Relaxed structures from a DFT study of these cases:
- a Si dangling bond (backed by three O) with added H near the interface of SiO2 on Si(001)
- a Si dangling bond (backed by three O) near the interface of SiO2 on Si(001)

They can include metastable forms and reference structures, such as a clean host or a free molecule. Learned potentials proposed many of the starting structures, and made any amorphous part.

A periodic cell (H6O86Si166), relaxed in r2SCAN:
258
Lattice="12.1738 0 0 0 12.1738 0 -0.3008 0.1299 29.8115" pbc="T T T"
O 0.971 8.327 -0.001
O 5.978 6.07 0.102
Si 9.364 11.249 0.111
O 3.816 1.389 0.21
Si 2.467 8.948 0.401
Si 2.265 0.924 0.538
O 10.423 10.09 0.478
Si 4.489 5.552 0.637
Si 11.732 7.677 0.63
Si 7.119 10.566 0.629
Si 5.294 1.922 0.697
Si 11.913 3.91 0.73
Si 7.465 6.618 0.673
Si 9.565 3.285 0.89
O 9.883 0.306 1.009
Si 2.329 10.982 1.678
Si 3.523 7.34 1.823
Si 6.119 0.081 1.924
Si 1.121 2.435 1.948
Si 7.209 8.589 1.933
Si 10.913 9.432 1.922
Si 8.419 4.966 2.034
Si 12.107 5.869 1.982
Si 4.827 3.737 2.07
Si 9.666 1.396 2.216
Si 4.178 11.562 3.146
Si 5.33 8.011 3.241
Si 0.52 10.418 3.163
Si 2.924 3.142 3.315
Si 1.769 6.642 3.259
Si 9.045 9.095 3.331
Si 7.81 0.691 3.433
Si 11.586 1.784 3.448
Si 6.648 4.286 3.411
Si 10.253 5.556 3.386
Si 1.129 8.551 4.543
Si 3.55 1.222 4.562
Si 5.997 6.181 4.643
Si 4.756 9.806 4.63
Si 10.881 3.681 4.694
Si 2.369 4.92 4.723
Si 8.446 10.964 4.67
Si -0.044 12.111 4.722
Si 7.209 2.483 4.789
Si 9.656 7.345 4.76
Si 1.784 0.612 6.019
Si 5.335 1.837 6.022
Si 0.525 4.309 6.048
Si 4.205 5.532 6.041
Si 11.526 7.974 6.021
Si 2.934 9.159 5.974
Si 6.598 10.372 6.013
Si 10.265 11.56 6.047
Si 9.069 3.076 6.08
Si 7.804 6.739 6.061
Si 9.673 1.232 7.4
Si 1.147 2.458 7.37
Si 4.78 3.68 7.384
Si 8.432 4.906 7.415
Si -0.07 6.139 7.393
Si 3.57 7.358 7.381
Si 7.208 8.563 7.412
Si 10.882 9.759 7.42
Si 2.36 10.969 7.383
Si 5.989 12.198 7.381
Si 7.825 0.642 8.736
Si 11.498 1.861 8.745
Si 2.959 3.082 8.742
Si 6.603 4.276 8.761
Si 10.273 5.526 8.751
Si 1.756 6.73 8.751
Si 5.391 7.943 8.771
Si 9.045 9.149 8.775
Si 0.533 10.398 8.76
Si 4.174 11.576 8.751
Si -0.073 0.057 10.121
Si 3.564 1.25 10.095
Si 7.235 2.463 10.118
Si 10.9 3.696 10.109
Si 2.376 4.903 10.116
Si 5.989 6.097 10.136
Si 9.639 7.309 10.138
Si 1.126 8.553 10.097
Si 4.787 9.771 10.122
Si 8.437 11.003 10.105
Si 2.95 9.142 11.449
Si 1.748 0.665 11.486
Si 5.393 1.849 11.452
Si 9.066 3.107 11.47
Si 0.569 4.282 11.476
Si 4.172 5.499 11.526
Si 7.817 6.684 11.513
Si 11.48 7.932 11.462
Si 6.612 10.403 11.468
Si 10.26 11.633 11.461
Si 5.998 0.056 12.838
Si 9.682 1.304 12.83
Si -0.032 6.108 12.814
Si 7.19 8.555 12.794
Si 10.833 9.773 12.773
Si 2.335 10.966 12.775
Si 1.188 2.489 12.896
Si 4.809 3.641 12.857
Si 8.45 4.869 12.923
Si 3.534 7.352 12.861
Si 8.992 9.205 14.126
Si 0.501 10.331 14.096
Si 4.142 11.557 14.143
Si 7.831 0.756 14.172
Si 11.5 1.912 14.22
Si 10.359 5.519 14.193
Si 5.377 7.984 14.174
Si 3.05 3.016 14.294
Si 6.585 4.228 14.285
Si 1.737 6.701 14.257
Si 9.723 7.41 15.443
Si 8.369 11.071 15.446
Si -0.097 12.161 15.426
Si 5.982 6.165 15.493
Si 3.592 1.107 15.639
Si 10.932 3.724 15.648
Si 2.505 4.896 15.61
Si 1.053 8.552 15.565
Si 4.776 9.786 15.564
Si 7.161 2.402 15.765
Si 7.945 6.599 16.659
Si 10.281 11.448 16.729
Si 1.775 0.109 16.819
Si 2.83 9.357 16.832
Si 6.442 10.933 16.792
Si 8.904 3.569 16.906
Si 0.689 4.334 16.949
Si 11.253 8.471 16.895
Si 5.543 1.057 17.008
Si 4.309 5.581 17.016
O 8.311 5.08 17.155
O 10.737 9.968 17.265
O 2.322 10.827 17.338
O 0.417 5.789 17.629
H 4.795 4.356 17.722
H 10.036 0.162 17.897
O 7.838 7.637 17.913
O 1.26 0.768 18.218
O 1.043 3.356 18.211
O 3.058 8.429 18.179
O 6.885 10.17 18.192
O 9.265 3.125 18.444
O 11.356 7.86 18.408
Si 4.135 7.298 18.661
Si 7.019 8.681 18.824
Si 11.74 6.371 18.872
O 5.525 8.086 18.971
Si 1.584 2.096 19.064
O 10.407 5.491 19.051
Si 4.614 1.354 19.21
O 3.196 2.186 19.255
Si 9.686 4.166 19.625
O 4.343 12.022 19.808
O 3.717 6.666 20.107
O 5.622 2.144 20.205
O 0.48 6.408 20.188
O 7.83 8.806 20.213
O 8.4 4.648 20.446
O 0.789 1.98 20.471
O 10.764 3.42 20.533
H 2.14 11.019 20.577
O 6.054 5.708 20.812
Si 3.474 11.397 21.049
O 10.593 0.867 21.144
O 8.002 1.466 21.072
O 8.719 11.138 21.123
Si 11.538 2.193 21.206
H 2.11 8.519 21.308
Si 4.676 6.347 21.385
Si 6.558 2.031 21.52
Si 7.263 4.929 21.537
Si 8.114 9.695 21.534
Si 9.109 0.435 21.647
Si 0.561 6.932 21.709
O 4.176 10.08 21.676
O 11.332 7.669 22.037
O 1.825 7.901 21.984
O 6.742 3.514 22.139
O 3.352 0.349 22.205
O 5.061 7.693 22.185
O 3.981 5.237 22.33
O 6.704 9.832 22.305
O 9.183 9.025 22.524
O 5.867 1.07 22.639
Si 5.224 9.247 22.579
O 11.775 2.632 22.746
O 0.73 5.641 22.662
O 7.777 5.847 22.772
Si 4.341 1.133 23.211
O 3.897 2.679 23.169
O 9.963 4.558 23.206
Si 10.395 8.235 23.216
O 9.016 0.521 23.263
Si 3.862 4.226 23.585
Si 10.987 3.495 23.868
Si 8.958 5.647 23.86
O 9.761 7.026 24.096
Si 1.056 5.28 24.197
O 11.286 9.151 24.22
O 4.973 9.422 24.179
O 2.438 4.476 24.296
O 11.287 0.23 24.461
Si 9.833 0.92 24.59
O 4.245 0.445 24.681
O 5.03 4.503 24.681
O 10.072 2.508 24.758
O -0.11 4.302 24.766
O 1.129 6.648 25.037
O 1.691 11.993 24.956
O 4.802 7.045 25.122
O 8.389 5.116 25.267
Si 5.428 8.5 25.438
O 7.055 8.489 25.591
Si 0.214 12.156 25.604
Si 11.173 9.376 25.831
Si 3.081 12.273 25.755
O 9.047 0.424 25.888
Si 4.938 5.615 25.855
O 9.579 9.425 26.088
O -0.248 10.748 26.299
Si 1.109 7.37 26.48
O 2.253 8.516 26.496
O 0.309 1.316 26.562
O 11.855 8.132 26.633
Si 8.064 9.257 26.611
O 2.906 1.393 26.724
Si 7.744 5.069 26.741
O 6.274 5.738 26.746
O 3.301 11.001 26.723
O 3.665 5.259 26.765
O 7.441 10.74 26.819
O 4.812 8.97 26.866
O 7.454 3.545 27.177
Si 3.317 9.473 27.247
Si 8.266 12.084 27.182
Si 1.554 1.927 27.452
O 1.747 3.548 27.611
O 1.375 6.207 27.599
O 7.263 1.028 27.757
Si 2.471 5.007 27.812
O 8.726 5.864 27.762
O 8.165 8.459 28.012
Si 7.282 2.511 28.399
O 9.319 11.722 28.355
Si 8.737 7.146 28.788
O 3.019 9.377 28.837
O 1.271 1.21 28.88
H -0.16 4.279 29.133
O 5.891 2.612 29.239
H 6.031 10.479 29.198
O 8.559 2.793 29.343
O 3.159 5.152 29.275
O 10.267 7.421 29.318

A periodic cell (H7O86Si166, charge -1), relaxed in r2SCAN:
259
Lattice="12.1738 0 0 0 12.1738 0 -0.3008 0.1299 29.8115" pbc="T T T"
O 0.957 8.327 0.001
O 5.973 6.066 0.116
Si 9.365 11.252 0.123
O 3.811 1.391 0.237
Si 2.459 8.947 0.374
Si 2.257 0.926 0.528
O 10.415 10.079 0.487
Si 4.482 5.544 0.632
Si 11.718 7.676 0.622
Si 7.119 10.569 0.631
Si 5.282 1.936 0.724
Si 11.907 3.906 0.728
Si 7.462 6.617 0.673
Si 9.56 3.28 0.906
O 9.892 0.28 1.062
Si 2.324 10.98 1.665
Si 3.515 7.341 1.808
Si 6.116 0.082 1.926
Si 1.111 2.432 1.947
Si 7.201 8.591 1.934
Si 10.906 9.425 1.927
Si 8.414 4.968 2.042
Si 12.099 5.869 1.975
Si 4.81 3.746 2.092
Si 9.664 1.395 2.237
Si 4.171 11.563 3.14
Si 1.763 6.647 3.249
Si 5.32 8.011 3.234
Si 0.518 10.418 3.156
Si 2.907 3.144 3.323
Si 9.036 9.096 3.334
Si 7.8 0.694 3.442
Si 6.642 4.291 3.417
Si 10.249 5.56 3.387
Si 11.585 1.79 3.459
Si 1.126 8.554 4.539
Si 3.542 1.222 4.561
Si 5.99 6.188 4.643
Si 4.749 9.808 4.624
Si 10.877 3.688 4.698
Si 2.358 4.927 4.722
Si 8.441 10.966 4.672
Si -0.044 12.111 4.721
Si 7.201 2.488 4.794
Si 9.653 7.349 4.762
Si 1.78 0.614 6.02
Si 5.327 1.84 6.022
Si 4.198 5.536 6.038
Si 11.524 7.979 6.018
Si 2.929 9.163 5.971
Si 6.592 10.374 6.01
Si 10.263 11.562 6.046
Si 9.064 3.08 6.08
Si 0.519 4.317 6.052
Si 7.8 6.743 6.06
Si 9.671 1.236 7.398
Si 1.143 2.462 7.369
Si 4.773 3.684 7.381
Si 8.427 4.911 7.413
Si -0.074 6.146 7.394
Si 3.567 7.362 7.378
Si 7.205 8.568 7.41
Si 10.881 9.764 7.419
Si 2.359 10.972 7.383
Si 5.985 12.201 7.379
Si 7.823 0.646 8.733
Si 11.494 1.866 8.744
Si 2.955 3.087 8.741
Si 10.268 5.531 8.749
Si 1.754 6.735 8.749
Si 6.598 4.28 8.757
Si 5.388 7.947 8.767
Si 9.043 9.153 8.772
Si 0.532 10.403 8.759
Si 4.173 11.581 8.75
Si -0.073 0.063 10.118
Si 3.564 1.256 10.094
Si 7.233 2.468 10.113
Si 10.897 3.703 10.106
Si 2.373 4.909 10.114
Si 5.986 6.103 10.132
Si 9.636 7.313 10.135
Si 1.125 8.558 10.093
Si 4.789 9.774 10.119
Si 8.437 11.007 10.102
Si 5.394 1.857 11.45
Si 2.952 9.146 11.443
Si 1.748 0.672 11.483
Si 9.062 3.115 11.466
Si 0.567 4.289 11.473
Si 4.172 5.504 11.523
Si 7.813 6.69 11.508
Si 11.48 7.934 11.455
Si 6.614 10.406 11.466
Si 10.26 11.635 11.458
Si 5.999 0.061 12.832
Si 9.681 1.31 12.821
Si -0.032 6.115 12.812
Si 7.192 8.558 12.794
Si 10.833 9.772 12.767
Si 2.337 10.971 12.766
Si 1.19 2.497 12.892
Si 4.814 3.65 12.857
Si 8.444 4.878 12.918
Si 3.536 7.358 12.856
Si 8.996 9.206 14.127
Si 0.505 10.329 14.083
Si 4.142 11.562 14.134
Si 7.833 0.764 14.165
Si 11.497 1.918 14.209
Si 10.352 5.53 14.184
Si 5.377 7.989 14.172
Si 3.055 3.022 14.291
Si 6.585 4.24 14.292
Si 1.743 6.705 14.252
Si 8.375 11.079 15.435
Si -0.099 12.16 15.402
Si 5.987 6.182 15.505
Si 9.73 7.415 15.452
Si 3.595 1.109 15.631
Si 10.922 3.735 15.628
Si 2.516 4.904 15.606
Si 1.065 8.558 15.561
Si 4.781 9.795 15.554
Si 7.16 2.405 15.763
Si 7.952 6.615 16.677
Si 10.287 11.457 16.719
Si 1.77 0.106 16.796
Si 2.844 9.36 16.832
Si 6.448 10.944 16.778
Si 8.903 3.575 16.904
Si 0.679 4.348 16.915
Si 11.271 8.482 16.896
Si 5.544 1.057 17.004
Si 4.316 5.588 17.03
O 8.287 5.08 17.139
O 10.742 9.976 17.252
O 2.326 10.83 17.322
O 0.423 5.81 17.585
H 4.809 4.356 17.717
H 10.045 0.177 17.881
O 7.866 7.653 17.932
O 1.214 0.768 18.171
O 1.004 3.355 18.163
O 3.088 8.432 18.175
O 6.894 10.183 18.171
O 9.281 3.136 18.431
O 11.398 7.88 18.405
Si 4.169 7.313 18.679
Si 11.745 6.37 18.843
Si 7.05 8.712 18.842
Si 1.552 2.096 19.016
O 10.386 5.519 18.952
O 5.559 8.096 18.975
O 3.166 2.191 19.146
Si 4.574 1.354 19.19
Si 9.72 4.193 19.598
O 4.301 12.026 19.784
O 3.754 6.712 20.148
O 5.52 2.193 20.193
O 0.46 6.325 20.167
O 7.854 8.886 20.219
O 0.801 1.987 20.431
O 8.442 4.676 20.427
O 10.848 3.505 20.481
H 2.139 10.976 20.589
O 7.886 1.343 20.794
O 6.099 5.694 20.825
O 10.555 0.936 20.927
H 2.435 7.924 21.137
Si 3.464 11.383 21.05
Si 11.537 2.214 21.156
O 8.823 11.144 21.262
Si 6.55 1.982 21.432
Si 4.741 6.347 21.413
Si 9.096 0.541 21.55
Si 7.311 4.887 21.539
Si 8.162 9.715 21.59
Si 0.559 6.894 21.681
O 4.234 10.101 21.67
O 1.744 7.985 21.804
O 6.807 3.445 22.07
O 11.338 7.602 22.052
O 3.343 0.35 22.192
O 5.103 7.707 22.195
O 4.017 5.248 22.342
O 6.741 9.846 22.339
O 9.171 8.901 22.525
O 5.868 1.029 22.566
O 0.788 5.609 22.629
Si 5.261 9.268 22.594
O 11.787 2.588 22.692
O 7.8 5.769 22.802
O 9.014 1.067 23.051
O 3.947 2.676 23.146
Si 4.361 1.121 23.183
O 9.961 4.433 23.24
Si 10.397 8.156 23.235
Si 3.884 4.214 23.586
Si 10.975 3.328 23.902
Si 8.993 5.543 23.884
O 9.794 6.929 24.111
Si 1.047 5.215 24.171
O 11.284 9.087 24.222
O 4.985 9.422 24.191
O 2.459 4.452 24.287
O 11.336 0.243 24.37
H 9.25 11.397 24.369
Si 9.709 0.668 24.532
O 4.27 0.442 24.659
O -0.093 4.219 24.722
O 5.051 4.494 24.682
O 10.161 2.338 24.811
O 1.719 11.997 24.92
O 1.113 6.585 25.024
O 4.852 7.04 25.121
O 8.397 5.059 25.299
Si 5.463 8.502 25.445
Si 0.213 12.171 25.521
O 7.086 8.512 25.595
Si 3.096 12.26 25.726
Si 11.201 9.375 25.822
Si 4.964 5.608 25.854
O 8.975 0.734 26.047
O 9.627 9.357 26.165
O -0.225 10.755 26.252
Si 1.13 7.338 26.449
O 0.346 1.297 26.537
O 2.306 8.458 26.452
O -0.264 8.141 26.634
Si 8.094 9.279 26.621
O 2.941 1.363 26.727
O 3.315 10.972 26.682
Si 7.75 5.023 26.762
O 3.684 5.261 26.759
O 6.287 5.712 26.764
O 7.493 10.767 26.818
O 4.838 8.957 26.876
O 7.435 3.508 27.217
Si 3.328 9.45 27.212
Si 8.257 12.147 27.215
Si 1.571 1.904 27.422
O 1.775 3.528 27.6
O 1.391 6.191 27.593
Si 2.485 4.99 27.795
O 8.719 5.838 27.789
O 7.179 0.967 27.927
O 8.127 8.457 28.026
Si 7.255 2.49 28.445
O 9.317 11.739 28.387
Si 8.72 7.145 28.778
O 2.996 9.367 28.805
O 1.281 1.214 28.872
H -0.158 4.269 29.133
H 6.025 10.477 29.206
O 5.871 2.675 29.294
O 3.167 5.135 29.269
O 10.251 7.421 29.32
O 8.542 2.78 29.382

A periodic cell (H7O86Si166, net moment 1 μB), relaxed in r2SCAN:
259
Lattice="12.1738 0 0 0 12.1738 0 -0.3008 0.1299 29.8115" pbc="T T T"
O 5.98 6.072 0.073
Si 9.363 11.233 0.118
O 3.797 1.379 0.193
Si 2.46 8.936 0.418
O 10.424 10.075 0.475
Si 2.253 0.907 0.552
Si 4.499 5.552 0.641
Si 11.739 7.662 0.631
Si 7.116 10.566 0.631
Si 5.272 1.901 0.71
Si 11.908 3.897 0.726
Si 7.463 6.627 0.659
Si 9.558 3.279 0.88
O 9.887 0.314 0.973
Si 2.32 10.97 1.687
Si 3.524 7.332 1.828
Si 6.107 0.07 1.933
Si 1.117 2.428 1.948
Si 7.205 8.589 1.928
Si 10.916 9.415 1.925
Si 8.42 4.968 2.018
Si 12.111 5.855 1.978
Si 4.824 3.731 2.065
Si 9.663 1.39 2.201
Si 5.329 8.006 3.241
Si 0.513 10.407 3.167
Si 4.169 11.551 3.153
Si 2.921 3.137 3.312
Si 1.765 6.636 3.258
Si 9.043 9.087 3.328
Si 7.812 0.684 3.426
Si 11.577 1.779 3.443
Si 6.649 4.288 3.4
Si 10.252 5.55 3.379
Si 1.127 8.543 4.546
Si 3.547 1.219 4.564
Si 5.997 6.178 4.643
Si 4.754 9.798 4.636
Si 10.879 3.675 4.689
Si 2.367 4.913 4.723
Si 8.444 10.959 4.667
Si -0.048 12.108 4.72
Si 7.212 2.482 4.78
Si 9.654 7.338 4.757
Si 1.78 0.611 6.018
Si 5.338 1.836 6.018
Si 0.523 4.305 6.048
Si 4.204 5.53 6.039
Si 11.522 7.97 6.021
Si 2.932 9.153 5.979
Si 6.597 10.368 6.014
Si 10.262 11.557 6.048
Si 9.067 3.074 6.078
Si 7.803 6.734 6.062
Si 9.669 1.231 7.398
Si 1.145 2.456 7.37
Si 4.78 3.678 7.377
Si 8.431 4.903 7.415
Si -0.071 6.136 7.392
Si 3.571 7.354 7.379
Si 7.207 8.561 7.409
Si 10.88 9.756 7.421
Si 2.36 10.968 7.378
Si 5.991 12.198 7.376
Si 7.823 0.642 8.737
Si 11.494 1.862 8.746
Si 2.959 3.082 8.739
Si 1.754 6.73 8.748
Si 4.173 11.579 8.745
Si 6.601 4.276 8.758
Si 10.272 5.524 8.751
Si 5.391 7.941 8.768
Si 9.042 9.148 8.776
Si 0.533 10.398 8.758
Si -0.074 0.059 10.12
Si 3.564 1.252 10.095
Si 7.233 2.464 10.119
Si 10.898 3.698 10.111
Si 2.374 4.905 10.115
Si 5.989 6.097 10.138
Si 9.637 7.307 10.138
Si 1.125 8.553 10.096
Si 4.786 9.772 10.118
Si 8.436 11.003 10.107
Si 2.952 9.143 11.448
Si 1.748 0.67 11.483
Si 5.392 1.853 11.453
Si 9.061 3.111 11.471
Si 0.568 4.285 11.475
Si 4.172 5.501 11.525
Si 7.815 6.683 11.514
Si 11.479 7.932 11.458
Si 6.608 10.405 11.467
Si 10.259 11.636 11.46
Si 5.997 0.06 12.836
Si 9.681 1.309 12.83
Si -0.033 6.112 12.814
Si 7.183 8.555 12.791
Si 10.83 9.774 12.769
Si 2.335 10.97 12.77
Si 1.19 2.495 12.893
Si 4.811 3.646 12.855
Si 8.449 4.873 12.928
Si 3.536 7.352 12.86
Si 8.985 9.21 14.122
Si 0.498 10.337 14.088
Si 4.141 11.56 14.14
Si 7.83 0.76 14.176
Si 11.502 1.919 14.219
Si 10.359 5.528 14.2
Si 5.376 7.983 14.18
Si 3.053 3.02 14.293
Si 6.581 4.232 14.292
Si 1.737 6.706 14.259
Si 9.712 7.421 15.446
Si 8.366 11.073 15.445
Si -0.103 12.165 15.417
Si 5.983 6.168 15.508
Si 3.586 1.113 15.638
Si 10.939 3.732 15.649
Si 2.51 4.902 15.609
Si 1.051 8.563 15.56
Si 4.769 9.788 15.564
Si 7.167 2.407 15.772
Si 7.946 6.598 16.672
Si 10.276 11.462 16.72
Si 1.765 0.113 16.808
Si 2.821 9.375 16.831
Si 6.439 10.93 16.786
Si 8.916 3.576 16.904
Si 0.7 4.336 16.946
Si 11.246 8.498 16.875
Si 5.544 1.046 16.998
Si 4.303 5.59 17.032
O 8.334 5.09 17.193
O 10.734 9.988 17.281
O 2.318 10.841 17.356
O 0.444 5.794 17.645
H 4.787 4.382 17.77
H 10.03 0.179 17.889
O 7.822 7.618 17.949
O 1.235 0.777 18.209
O 1.056 3.376 18.233
O 3.046 8.453 18.191
O 6.875 10.166 18.201
O 9.297 3.136 18.449
O 11.345 7.878 18.392
Si 4.109 7.318 18.667
Si 6.997 8.679 18.825
Si 11.757 6.404 18.852
O 5.505 8.091 19.019
Si 1.581 2.094 19.053
O 10.447 5.511 19.106
Si 4.613 1.326 19.191
O 3.191 2.151 19.273
Si 9.701 4.179 19.621
O 4.358 11.999 19.836
O 3.675 6.718 20.146
O 5.617 2.127 20.194
O 0.509 6.514 20.178
O 7.809 8.819 20.232
O 8.409 4.665 20.443
O 0.788 1.982 20.471
O 10.748 3.427 20.568
H 2.085 11.094 20.56
O 6.064 5.742 20.79
Si 3.43 11.407 21.039
O 8.004 1.485 21.082
O 10.6 0.873 21.177
Si 11.546 2.203 21.207
O 8.718 11.154 21.162
Si 4.683 6.359 21.368
Si 6.546 2.036 21.504
Si 7.257 4.933 21.509
Si 8.029 9.745 21.524
Si 9.108 0.462 21.663
Si 0.438 6.988 21.694
H 2.152 8.524 21.681
O 4.036 10.037 21.694
O 11.101 7.521 22.012
O 6.718 3.528 22.112
O 1.33 8.282 22.121
O 3.35 0.34 22.222
O 5.037 7.699 22.205
O 4.003 5.238 22.313
O 6.604 9.912 22.256
O 5.869 1.084 22.642
O 0.76 5.72 22.634
O 9.049 9.06 22.602
Si 5.156 9.265 22.569
O 11.8 2.654 22.749
O 7.76 5.834 22.772
Si 4.343 1.135 23.211
O 3.885 2.679 23.176
O 9.961 4.571 23.228
Si 10.184 8.12 23.16
O 9.015 0.552 23.282
Si 3.878 4.231 23.569
H 0.039 9.096 23.706
Si 11.01 3.514 23.866
Si 8.894 5.587 23.892
O 11.329 9.058 24.129
Si 1.077 5.326 24.167
O 9.648 7.014 24.178
O 4.932 9.429 24.175
O 2.45 4.519 24.263
O 11.3 0.218 24.438
Si 9.852 0.938 24.598
O 4.256 0.445 24.682
O -0.094 4.36 24.739
O 5.039 4.506 24.67
O 10.124 2.519 24.775
O 1.704 11.973 24.947
O 1.138 6.704 25.005
O 4.771 7.042 25.108
O 8.338 5.036 25.279
Si 5.402 8.495 25.422
O 7.035 8.484 25.537
Si 0.233 12.178 25.582
Si 4.928 5.613 25.849
Si 3.097 12.269 25.757
O 9.105 0.432 25.908
O 9.578 9.39 25.879
Si 11.171 9.365 25.886
O -0.23 10.724 26.235
Si 1.135 7.357 26.486
O 2.233 8.539 26.501
Si 8.071 9.24 26.534
O 0.314 1.31 26.552
O 11.846 8.104 26.602
O 2.901 1.387 26.715
O 3.648 5.243 26.74
O 6.26 5.76 26.738
O 7.491 10.731 26.739
O 3.309 10.994 26.719
Si 7.707 5.041 26.769
O 4.808 8.958 26.858
O 7.381 3.527 27.188
Si 8.29 12.073 27.181
Si 3.324 9.475 27.269
Si 1.559 1.913 27.471
O 1.749 3.533 27.608
O 1.372 6.182 27.573
O 7.274 1.005 27.742
Si 2.478 4.986 27.818
O 8.718 5.839 27.751
O 8.27 8.444 27.908
O 9.329 11.665 28.342
Si 7.262 2.482 28.412
Si 8.753 7.135 28.774
O 3.023 9.369 28.844
O 1.263 1.177 28.875
H -0.167 4.268 29.126
O 5.869 2.562 29.234
H 6.055 10.483 29.178
O 8.551 2.787 29.322
O 3.169 5.158 29.261
O 10.286 7.407 29.289
O 0.671 8.443 29.779
